Tetragonal LiAl3In2S4Se4 from first principles

This crystal was built from CuIn5S4Se4 (P-42m; itself a constructed crystal) by replacing Cu by Li, then replacing 60% of the In by Al in an ordered pattern.

HSE06: hybrid DFT (VASP), gave the structure
r2SCAN: meta-GGA DFT (VASP), relaxed for itself
PET-OMAD-S: machine-learned potential, relaxed for itself

Computing times, on virtual CPUs of a shared Intel Xeon server
Method | k-points | One run
HSE06 (VASP) | 3×3×1 | not given
r2SCAN (VASP) | 5×5×2 | not given
MS2 (GPAW) | 5×5×2 | 3.5 min on 4 CPUs
SCAN+rVV10 (VASP) | 5×5×2 | not given
PBEsol0 (VASP) | 3×3×1 | not given
PET-OMAD-S | n/a | under 1 s on 1 CPU
One run is the wall time to compute the 14-atom cell from scratch, at fixed geometry with those k-points, plus any analysis of its bands, orbitals and charges, which differs between methods. Semilocal runs correct the energies, forces and stresses of HSE06 (VASP) for a coarse k-mesh, and a single run's time leaves them out.

The formation energy's elemental references include the S8 molecule. The HSE06 k-mesh is coarse, which can put its gap about 0.1 eV off.

Property | HSE06 | r2SCAN | PET-OMAD-S
Band gap (eV) | 2.82 | 2.19 | n/a
Formation energy (eV/atom) | −0.979 | −1.032 | −0.830
Volume per atom (Å³) | 24.52 | 24.38 | 23.76
Bulk modulus (GPa) | n/a | n/a | 30
Harmonic-mean electron mass (m_e) | n/a | 0.258 | n/a

In HSE06 the gap is indirect. LDA in the program GPAW disagrees on the band gap, giving 1.48 eV.

At 0 K, PET-OMAD-S finds no imaginary vibration in a supercell of 56 atoms.

The crystal is tetragonal (P-4). Its primitive cell in extended XYZ format, in Å:
14
Lattice="3.8871 0 3.8871 3.8871 0 -3.8871 0 11.3577 0" pbc="T T T"
S 1.944 9.886 0.153
S 3.734 1.472 -1.943
S 5.831 9.886 -0.153
S 4.04 1.472 1.943
Li 0 0 0
Se 1.865 4.392 -0.101
Se 3.988 6.966 -2.022
Se 5.909 4.392 0.101
Se 3.787 6.966 2.022
Al 3.887 5.679 0
Al 1.944 2.795 -1.944
Al 1.944 8.563 1.944
In 1.944 8.633 -1.944
In 1.944 2.725 1.944